Relaxed structures: Fm-3m Ir(111) on P63/mmc Mg(0001)

4 cells of Ir(111) on 3 of Mg(0001), with [1-10] along [1-100]; the film is strained by +0.4% and +0.4% in the plane and +0.0% along its normal. The learned potential PET-MAD placed the film on the substrate, for up to three pairs of terminations. DFT then relaxed up to 6 Å on each side of the interface, with the rest of the substrate held and the rest of the film rigid, and the same atoms of each slab alone.

The interface (Ir24Mg15), relaxed in r2SCAN+rVV10:
39
Lattice="0 5.4417 0 -4.7126 -2.7208 0 0 0 38.4" pbc="T T F"
Mg -3.142 -1.814 7.417
Mg -1.571 0.907 7.417
Mg 0 3.628 7.417
Mg -4.711 -0.908 10.033
Mg -3.14 1.813 10.033
Mg -1.57 4.534 10.033
Mg -3.142 -1.814 12.63
Mg -1.571 0.907 12.63
Mg 0 3.628 12.63
Mg -0.018 1.821 15.142
Mg -1.587 -0.899 15.201
Mg -3.157 1.824 15.194
Mg -3.26 -1.755 17.758
Mg -4.699 0.795 17.763
Mg -1.502 0.971 17.765
Ir -0.069 1.802 19.972
Ir -2.481 0.4 20.054
Ir -2.375 3.135 20.072
Ir -0.085 4.587 20.067
Ir -3.981 -2.257 22.234
Ir -1.644 -0.917 22.239
Ir -4.018 0.457 22.233
Ir -1.635 1.777 22.232
Ir -3.21 -0.902 24.442
Ir -0.849 0.447 24.444
Ir -3.21 1.814 24.433
Ir -0.856 3.168 24.441
Ir -2.421 0.458 26.655
Ir -0.065 1.819 26.655
Ir -2.421 3.179 26.655
Ir -0.065 4.54 26.655
Ir -3.99 -2.264 28.852
Ir -1.634 -0.904 28.852
Ir -3.99 0.456 28.852
Ir -1.634 1.817 28.852
Ir -3.203 -0.905 31.008
Ir -0.847 0.455 31.008
Ir -3.203 1.816 31.008
Ir -0.847 3.176 31.008

The strained slab of Fm-3m Ir(111) alone (Ir24), relaxed in r2SCAN+rVV10:
24
Lattice="0 5.4417 0 -4.7126 -2.7208 0 0 0 24" pbc="T T F"
Ir -2.445 0.434 6.536
Ir -0.088 1.795 6.536
Ir -2.445 3.155 6.536
Ir -0.088 4.516 6.536
Ir -4.005 -2.266 8.697
Ir -1.649 -0.906 8.697
Ir -4.005 0.454 8.697
Ir -1.649 1.815 8.697
Ir -3.217 -0.901 10.895
Ir -0.86 0.46 10.895
Ir -3.217 1.82 10.895
Ir -0.86 3.18 10.895
Ir -2.436 0.454 13.117
Ir -0.08 1.814 13.117
Ir -2.436 3.175 13.117
Ir -0.08 4.535 13.117
Ir -4.005 -2.269 15.314
Ir -1.649 -0.908 15.314
Ir -4.005 0.452 15.314
Ir -1.649 1.812 15.314
Ir -3.218 -0.91 17.47
Ir -0.862 0.451 17.47
Ir -3.218 1.811 17.47
Ir -0.862 3.172 17.47
